Relaxed structures: Fm-3m AcH2(111) on Fm-3m Co2MnAl(111)

1 cell of AcH2(111) on 1 of Co2MnAl(111), with [01-1] along [10-1]; the film is strained by −4.3% and −4.3% in the plane and +2.1% along its normal. The learned potential PET-MAD placed the film on the substrate, for up to three pairs of terminations. DFT then relaxed up to 6 Å on each side of the interface, with the rest of the substrate held and the rest of the film rigid, and the same atoms of each slab alone.

The interface (4 Ac, 4 Al, 8 Co, 8 H and 4 Mn atoms), relaxed in r2SCAN+rVV10:
28
Lattice="3.992 0 0 -1.996 3.4572 0 0 0 38.4" pbc="T T F"
Al 1.996 1.152 6.528
Co 0 2.305 7.343
Mn 0 0 8.158
Co 1.996 1.152 8.973
Al 0 2.305 9.788
Co 0 0 10.603
Mn 1.996 1.152 11.418
Co 0 2.305 12.232
Al 0 0 13.047
Co 1.995 1.153 13.866
Mn 0.002 2.304 14.701
Co -1.993 3.456 15.5
Al 1.998 1.151 16.27
Co 0.002 2.304 17.274
Mn -1.992 3.455 17.906
Co 2.001 1.15 18.674
H -1.994 3.455 19.697
Ac 0.003 2.303 20.797
H 1.997 1.151 21.852
H 0.004 2.302 23.395
Ac 1.999 1.151 24.337
H -1.992 3.454 25.276
H 2 1.149 26.893
Ac -1.988 3.455 27.802
H 0.007 2.305 28.733
H 0 0.001 30.308
Ac 0.005 2.308 31.179
H 2.001 1.158 32.059

The strained slab of Fm-3m AcH2(111) alone (4 Ac and 8 H atoms), relaxed in r2SCAN+rVV10:
12
Lattice="3.992 0 0 -1.996 3.4572 0 0 0 25.6" pbc="T T F"
H -0.003 0.006 6.625
Ac -0.004 2.312 7.671
H 1.99 1.16 8.533
H -0.005 2.311 10.102
Ac 1.991 1.158 11.061
H -0.002 0.003 11.995
H 1.994 1.156 13.612
Ac 0.002 0.004 14.521
H 0.001 2.311 15.452
H 3.986 0.007 17.027
Ac -0.001 2.314 17.898
H 1.995 1.164 18.778

The interface (4 Ac, 4 Al, 8 Co, 8 H and 4 Mn atoms), relaxed in r2SCAN+rVV10:
28
Lattice="3.992 0 0 -1.996 3.4572 0 0 0 40.32" pbc="T T F"
Co 0 0 7.374
Al 1.996 1.152 8.189
Co 0 2.305 9.004
Mn 0 0 9.818
Co 1.996 1.152 10.633
Al 0 2.305 11.448
Co 0 0 12.263
Mn 1.996 1.152 13.078
Co 0 2.305 13.893
Al 0 0 14.702
Co 1.995 1.153 15.537
Mn 0 2.304 16.341
Co 0 0 17.184
Al 1.995 1.152 17.967
Co 0 2.304 18.867
Mn -1.996 3.457 19.532
H 3.986 0.001 21.273
Ac 1.99 1.153 21.888
H -0.004 2.305 22.894
H 1.985 1.156 24.445
Ac -0.011 2.308 25.402
H 3.979 0.004 26.341
H -0.013 2.309 27.959
Ac 3.981 0.008 28.867
H 1.982 1.161 29.798
H 3.974 0.003 31.373
Ac 1.979 1.16 32.245
H -0.019 2.314 33.124

The interface (4 Ac, 4 Al, 8 Co, 8 H and 4 Mn atoms), relaxed in r2SCAN+rVV10:
28
Lattice="3.992 0 0 -1.996 3.4572 0 0 0 40.32" pbc="T T F"
Co 1.996 1.152 7.304
Mn 0 2.305 8.119
Co 0 0 8.934
Al 1.996 1.152 9.749
Co 0 2.305 10.564
Mn 0 0 11.379
Co 1.996 1.152 12.194
Al 0 2.305 13.008
Co 0 0 13.823
Mn 1.996 1.153 14.627
Co 0 2.304 15.464
Al -1.996 3.457 16.272
Co 1.997 1.152 17.048
Mn -0.001 2.305 17.933
Co 3.991 0 18.781
Al 1.996 1.152 19.374
H 1.994 1.152 21.201
Ac -0.003 2.305 21.712
H 1.994 3.457 22.751
H -0.004 2.305 24.317
Ac 3.989 0 25.277
H 1.991 1.153 26.209
H 3.988 0 27.826
Ac 1.993 1.156 28.734
H -0.005 2.309 29.665
H 1.986 1.151 31.24
Ac -0.009 2.308 32.112
H 3.981 0.006 32.992

The slab of Fm-3m Co2MnAl(111) alone (4 Al, 8 Co and 4 Mn atoms), relaxed in r2SCAN+rVV10:
16
Lattice="3.992 0 0 -1.996 3.4572 0 0 0 25.6" pbc="T T F"
Co 1.996 1.152 6.689
Mn 0 2.305 7.503
Co 0 0 8.318
Al 1.996 1.152 9.133
Co 0 2.305 9.948
Mn 0 0 10.763
Co 1.996 1.152 11.578
Al 0 2.305 12.393
Co 0 0 13.207
Mn 1.997 1.152 14.01
Co 0.002 2.304 14.854
Al -1.994 3.456 15.648
Co 1.999 1.151 16.463
Mn 0.002 2.304 17.277
Co -1.99 3.454 18.166
Al 2 1.15 18.845
